Relaxed structures from a DFT study of CH3Cl adsorbed on Co/Si-terminated CoSi2(110)

They can include metastable forms and reference structures, such as a clean host or a free molecule. Learned potentials proposed many of the starting structures, and made any amorphous part.

A slab (CClCo30H3Si60), relaxed in rev-vdW-DF2 with the first 54 atoms held:
95
Lattice="11.3475 0 0 -3.7825 10.6985 0 0 0 25" pbc="T T F"
Co 0 0 6
Si 6.935 0.446 6
Si 9.456 1.337 6
Co 5.043 1.783 6
Si 0.63 2.229 6
Si 3.152 3.12 6
Co -1.261 3.566 6
Si 5.674 4.012 6
Si 8.195 4.904 6
Co 3.783 5.349 6
Si -0.63 5.795 6
Si 1.891 6.687 6
Co -2.522 7.132 6
Si 4.413 7.578 6
Si 6.935 8.47 6
Co 2.522 8.915 6
Si -1.891 9.361 6
Si 0.63 10.253 6
Si 1.261 0.446 7.891
Co 8.195 0.892 7.891
Si 3.783 1.337 7.891
Si 6.304 2.229 7.891
Co 1.891 2.675 7.891
Si 8.826 3.12 7.891
Si 0 4.012 7.891
Co 6.935 4.458 7.891
Si 2.522 4.904 7.891
Si 5.043 5.795 7.891
Co 0.63 6.241 7.891
Si 7.565 6.687 7.891
Si -1.261 7.578 7.891
Co 5.674 8.024 7.891
Si 1.261 8.47 7.891
Si 3.782 9.361 7.891
Co -0.63 9.807 7.891
Si 6.304 10.253 7.891
Co 0 0 9.783
Si 6.935 0.446 9.783
Si 9.456 1.337 9.783
Co 5.043 1.783 9.783
Si 0.63 2.229 9.783
Si 3.152 3.12 9.783
Co -1.261 3.566 9.783
Si 5.674 4.012 9.783
Si 8.195 4.904 9.783
Co 3.783 5.349 9.783
Si -0.63 5.795 9.783
Si 1.891 6.687 9.783
Co -2.522 7.132 9.783
Si 4.413 7.578 9.783
Si 6.935 8.47 9.783
Co 2.522 8.915 9.783
Si -1.891 9.361 9.783
Si 0.63 10.253 9.783
Co 1.892 2.677 11.629
Co 6.939 4.477 11.648
Co 0.613 6.247 11.611
Co 5.691 8.016 11.63
Co -0.632 9.79 11.613
Si 1.262 0.442 11.69
Co 8.193 0.889 11.689
Si 3.783 1.325 11.687
Si 6.292 2.244 11.686
Si 8.832 3.13 11.686
Si -0.008 4.015 11.691
Si 2.518 4.919 11.694
Si 5.025 5.797 11.701
Si 1.268 8.466 11.7
Si 3.783 9.337 11.691
Si 6.323 10.246 11.691
Si 7.608 6.707 11.757
Si -1.299 7.564 11.758
Si 6.849 0.406 13.481
Si 9.541 1.362 13.488
Co 5.024 1.785 13.547
Si 0.654 2.237 13.543
Si 3.123 3.129 13.537
Si 5.651 4.014 13.535
Si 8.187 4.88 13.525
Si 6.884 8.473 13.547
Si -1.818 9.406 13.548
Co -1.258 3.589 13.562
Co 3.765 5.37 13.567
Si -0.554 5.806 13.556
Si 1.817 6.648 13.572
Si 4.447 7.597 13.556
Co 2.521 8.88 13.562
Si 0.589 10.226 13.574
Co -3.756 10.678 13.565
Co -2.517 7.141 13.718
Cl 8.753 7.113 16.12
H -0.826 8.676 16.43
H -0.244 6.967 16.471
C -1.014 7.667 16.812
H -1.128 7.657 17.9

A slab (CClCo30H3Si60), relaxed in rev-vdW-DF2 with the first 54 atoms held:
95
Lattice="11.3475 0 0 -3.7825 10.6985 0 0 0 25" pbc="T T F"
Co 0 0 6
Si 6.935 0.446 6
Si 9.456 1.337 6
Co 5.043 1.783 6
Si 0.63 2.229 6
Si 3.152 3.12 6
Co -1.261 3.566 6
Si 5.674 4.012 6
Si 8.195 4.904 6
Co 3.783 5.349 6
Si -0.63 5.795 6
Si 1.891 6.687 6
Co -2.522 7.132 6
Si 4.413 7.578 6
Si 6.935 8.47 6
Co 2.522 8.915 6
Si -1.891 9.361 6
Si 0.63 10.253 6
Si 1.261 0.446 7.891
Co 8.195 0.892 7.891
Si 3.783 1.337 7.891
Si 6.304 2.229 7.891
Co 1.891 2.675 7.891
Si 8.826 3.12 7.891
Si 0 4.012 7.891
Co 6.935 4.458 7.891
Si 2.522 4.904 7.891
Si 5.043 5.795 7.891
Co 0.63 6.241 7.891
Si 7.565 6.687 7.891
Si -1.261 7.578 7.891
Co 5.674 8.024 7.891
Si 1.261 8.47 7.891
Si 3.782 9.361 7.891
Co -0.63 9.807 7.891
Si 6.304 10.253 7.891
Co 0 0 9.783
Si 6.935 0.446 9.783
Si 9.456 1.337 9.783
Co 5.043 1.783 9.783
Si 0.63 2.229 9.783
Si 3.152 3.12 9.783
Co -1.261 3.566 9.783
Si 5.674 4.012 9.783
Si 8.195 4.904 9.783
Co 3.783 5.349 9.783
Si -0.63 5.795 9.783
Si 1.891 6.687 9.783
Co -2.522 7.132 9.783
Si 4.413 7.578 9.783
Si 6.935 8.47 9.783
Co 2.522 8.915 9.783
Si -1.891 9.361 9.783
Si 0.63 10.253 9.783
Co 8.193 0.875 11.613
Co 6.934 4.461 11.628
Co 0.635 6.26 11.645
Co 5.657 8.03 11.612
Co -0.612 9.799 11.632
Si 1.261 0.423 11.69
Si 3.801 1.331 11.69
Si 6.305 2.225 11.69
Co 1.889 2.673 11.689
Si 8.826 3.108 11.688
Si -0.014 4.028 11.686
Si 2.527 4.915 11.686
Si 5.035 5.798 11.691
Si 7.562 6.701 11.694
Si -1.278 7.579 11.701
Si 6.311 10.25 11.7
Si 1.305 8.489 11.758
Si 3.744 9.348 11.758
Si 7.007 0.489 13.549
Si 0.544 2.191 13.479
Si 3.238 3.147 13.486
Co 10.066 3.569 13.548
Si 5.699 4.022 13.546
Si 8.163 4.909 13.538
Si -0.649 5.797 13.537
Si 1.878 6.66 13.528
Si 0.585 10.258 13.544
Si 9.412 1.311 13.575
Co 5.069 1.764 13.564
Co 3.785 5.374 13.563
Co 8.81 7.15 13.567
Si 4.49 7.589 13.555
Si 6.865 8.433 13.57
Si -1.862 9.379 13.553
Co 7.564 10.666 13.562
Co 2.528 8.921 13.719
Cl 2.441 8.9 16.12
H 4.233 10.432 16.448
H 4.788 8.713 16.473
C 4.029 9.422 16.82
H 3.914 9.4 17.908

A slab (CClCo30H3Si60), relaxed in rev-vdW-DF2 with the first 54 atoms held:
95
Lattice="11.3475 0 0 -3.7825 10.6985 0 0 0 25" pbc="T T F"
Co 0 0 6
Si 6.935 0.446 6
Si 9.456 1.337 6
Co 5.043 1.783 6
Si 0.63 2.229 6
Si 3.152 3.12 6
Co -1.261 3.566 6
Si 5.674 4.012 6
Si 8.195 4.904 6
Co 3.783 5.349 6
Si -0.63 5.795 6
Si 1.891 6.687 6
Co -2.522 7.132 6
Si 4.413 7.578 6
Si 6.935 8.47 6
Co 2.522 8.915 6
Si -1.891 9.361 6
Si 0.63 10.253 6
Si 1.261 0.446 7.891
Co 8.195 0.892 7.891
Si 3.783 1.337 7.891
Si 6.304 2.229 7.891
Co 1.891 2.675 7.891
Si 8.826 3.12 7.891
Si 0 4.012 7.891
Co 6.935 4.458 7.891
Si 2.522 4.904 7.891
Si 5.043 5.795 7.891
Co 0.63 6.241 7.891
Si 7.565 6.687 7.891
Si -1.261 7.578 7.891
Co 5.674 8.024 7.891
Si 1.261 8.47 7.891
Si 3.782 9.361 7.891
Co -0.63 9.807 7.891
Si 6.304 10.253 7.891
Co 0 0 9.783
Si 6.935 0.446 9.783
Si 9.456 1.337 9.783
Co 5.043 1.783 9.783
Si 0.63 2.229 9.783
Si 3.152 3.12 9.783
Co -1.261 3.566 9.783
Si 5.674 4.012 9.783
Si 8.195 4.904 9.783
Co 3.783 5.349 9.783
Si -0.63 5.795 9.783
Si 1.891 6.687 9.783
Co -2.522 7.132 9.783
Si 4.413 7.578 9.783
Si 6.935 8.47 9.783
Co 2.522 8.915 9.783
Si -1.891 9.361 9.783
Si 0.63 10.253 9.783
Co 8.196 0.89 11.627
Co 6.938 4.475 11.613
Co 0.613 6.25 11.635
Co 5.689 8.018 11.612
Co -0.636 9.789 11.643
Si 1.254 0.434 11.687
Si 3.796 1.321 11.687
Si 6.304 2.241 11.688
Co 1.892 2.675 11.689
Si 8.826 3.124 11.69
Si -0.018 4.018 11.69
Si 2.521 4.925 11.689
Si 5.037 5.798 11.699
Si 1.277 8.472 11.701
Si 3.784 9.348 11.694
Si 6.311 10.25 11.691
Si 7.602 6.701 11.758
Si -1.306 7.561 11.758
Si 6.969 0.443 13.538
Si 9.431 1.326 13.547
Co 5.064 1.78 13.549
Si 0.545 2.202 13.488
Si 3.238 3.155 13.479
Si 8.125 4.86 13.548
Si -0.588 5.79 13.543
Si 1.872 6.673 13.55
Si -1.873 9.39 13.531
Si 0.641 10.25 13.54
Co 10.062 3.585 13.564
Si 5.72 4.036 13.574
Co 3.786 5.376 13.561
Si 4.476 7.614 13.57
Si 6.853 8.459 13.555
Co 2.534 8.904 13.566
Co 7.562 10.673 13.563
Co 8.819 7.129 13.718
Cl -2.444 7.155 16.121
H 7.143 5.585 16.449
H 6.553 7.292 16.458
C 7.324 6.602 16.815
H 7.433 6.633 17.903

A slab (CClCo30H3Si60), relaxed in rev-vdW-DF2 with the first 54 atoms held:
95
Lattice="11.3475 0 0 -3.7825 10.6985 0 0 0 25" pbc="T T F"
Co 0 0 6
Si 6.935 0.446 6
Si 9.456 1.337 6
Co 5.043 1.783 6
Si 0.63 2.229 6
Si 3.152 3.12 6
Co -1.261 3.566 6
Si 5.674 4.012 6
Si 8.195 4.904 6
Co 3.783 5.349 6
Si -0.63 5.795 6
Si 1.891 6.687 6
Co -2.522 7.132 6
Si 4.413 7.578 6
Si 6.935 8.47 6
Co 2.522 8.915 6
Si -1.891 9.361 6
Si 0.63 10.253 6
Si 1.261 0.446 7.891
Co 8.195 0.892 7.891
Si 3.783 1.337 7.891
Si 6.304 2.229 7.891
Co 1.891 2.675 7.891
Si 8.826 3.12 7.891
Si 0 4.012 7.891
Co 6.935 4.458 7.891
Si 2.522 4.904 7.891
Si 5.043 5.795 7.891
Co 0.63 6.241 7.891
Si 7.565 6.687 7.891
Si -1.261 7.578 7.891
Co 5.674 8.024 7.891
Si 1.261 8.47 7.891
Si 3.782 9.361 7.891
Co -0.63 9.807 7.891
Si 6.304 10.253 7.891
Co 0 0 9.783
Si 6.935 0.446 9.783
Si 9.456 1.337 9.783
Co 5.043 1.783 9.783
Si 0.63 2.229 9.783
Si 3.152 3.12 9.783
Co -1.261 3.566 9.783
Si 5.674 4.012 9.783
Si 8.195 4.904 9.783
Co 3.783 5.349 9.783
Si -0.63 5.795 9.783
Si 1.891 6.687 9.783
Co -2.522 7.132 9.783
Si 4.413 7.578 9.783
Si 6.935 8.47 9.783
Co 2.522 8.915 9.783
Si -1.891 9.361 9.783
Si 0.63 10.253 9.783
Co 8.196 0.894 11.629
Co 1.896 2.694 11.647
Co 6.917 4.464 11.611
Co 0.648 6.233 11.631
Co 5.672 8.007 11.613
Si 1.248 0.462 11.686
Si 3.788 1.348 11.686
Si 6.296 2.231 11.691
Si 8.822 3.135 11.694
Si -0.018 4.013 11.701
Si 7.572 6.683 11.7
Si -1.261 7.554 11.69
Si 1.279 8.463 11.691
Si 3.783 9.357 11.69
Co -0.633 9.805 11.689
Si 6.305 10.241 11.687
Si 2.565 4.924 11.757
Si 5.005 5.781 11.759
Co 11.328 0.003 13.548
Si 6.959 0.454 13.545
Si 9.426 1.345 13.537
Si 0.61 2.231 13.536
Si 3.142 3.096 13.527
Si 1.842 6.691 13.546
Si 4.487 7.623 13.548
Si -1.977 9.322 13.48
Si 0.715 10.278 13.488
Co 5.046 1.806 13.562
Co 10.07 3.586 13.567
Si 5.75 4.023 13.556
Si 8.121 4.865 13.572
Si -0.598 5.814 13.555
Co 8.825 7.098 13.562
Si 6.892 8.443 13.574
Co 2.548 8.895 13.564
Co 3.787 5.358 13.718
Cl 3.708 5.334 16.12
H 6.063 5.215 16.445
H 5.455 6.916 16.455
C 5.286 5.894 16.812
H 5.184 5.851 17.901

A slab (CClCo30H3Si60), relaxed in rev-vdW-DF2 with the first 54 atoms held:
95
Lattice="11.3475 0 0 -3.7825 10.6985 0 0 0 25" pbc="T T F"
Co 0 0 6
Si 6.935 0.446 6
Si 9.456 1.337 6
Co 5.043 1.783 6
Si 0.63 2.229 6
Si 3.152 3.12 6
Co -1.261 3.566 6
Si 5.674 4.012 6
Si 8.195 4.904 6
Co 3.783 5.349 6
Si -0.63 5.795 6
Si 1.891 6.687 6
Co -2.522 7.132 6
Si 4.413 7.578 6
Si 6.935 8.47 6
Co 2.522 8.915 6
Si -1.891 9.361 6
Si 0.63 10.253 6
Si 1.261 0.446 7.891
Co 8.195 0.892 7.891
Si 3.783 1.337 7.891
Si 6.304 2.229 7.891
Co 1.891 2.675 7.891
Si 8.826 3.12 7.891
Si 0 4.012 7.891
Co 6.935 4.458 7.891
Si 2.522 4.904 7.891
Si 5.043 5.795 7.891
Co 0.63 6.241 7.891
Si 7.565 6.687 7.891
Si -1.261 7.578 7.891
Co 5.674 8.024 7.891
Si 1.261 8.47 7.891
Si 3.782 9.361 7.891
Co -0.63 9.807 7.891
Si 6.304 10.253 7.891
Co 0 0 9.783
Si 6.935 0.446 9.783
Si 9.456 1.337 9.783
Co 5.043 1.783 9.783
Si 0.63 2.229 9.783
Si 3.152 3.12 9.783
Co -1.261 3.566 9.783
Si 5.674 4.012 9.783
Si 8.195 4.904 9.783
Co 3.783 5.349 9.783
Si -0.63 5.795 9.783
Si 1.891 6.687 9.783
Co -2.522 7.132 9.783
Si 4.413 7.578 9.783
Si 6.935 8.47 9.783
Co 2.522 8.915 9.783
Si -1.891 9.361 9.783
Si 0.63 10.253 9.783
Co 8.213 0.884 11.631
Co 1.889 2.658 11.613
Co 0.631 6.244 11.628
Co 5.678 8.043 11.647
Co -0.648 9.813 11.611
Si 3.79 1.334 11.7
Si 6.304 2.205 11.69
Si 8.844 3.114 11.691
Si 0.001 4.008 11.69
Co 6.932 4.455 11.689
Si 2.522 4.891 11.687
Si 5.031 5.811 11.686
Si 7.571 6.697 11.686
Si -1.269 7.581 11.691
Si 1.257 8.485 11.694
Si 3.764 9.363 11.701
Si 1.222 0.433 11.759
Si 6.347 10.273 11.757
Si 9.407 1.342 13.546
Si 0.705 2.274 13.55
Si 5.587 3.973 13.48
Si 8.281 4.929 13.488
Co 3.763 5.352 13.548
Si -0.605 5.804 13.545
Si 1.861 6.694 13.537
Si 4.391 7.58 13.535
Si 6.925 8.445 13.526
Si 6.967 0.464 13.555
Co 5.042 1.748 13.562
Si 3.109 3.093 13.575
Co -1.234 3.546 13.564
Co -2.519 7.155 13.562
Co 2.504 8.935 13.567
Si -1.815 9.373 13.556
Si 0.556 10.215 13.572
Co 0.004 0.007 13.718
Cl 11.262 0.002 16.12
H 1.778 1.452 16.418
H -1.535 10.408 16.493
C 1.522 0.465 16.816
H 1.401 0.478 17.903
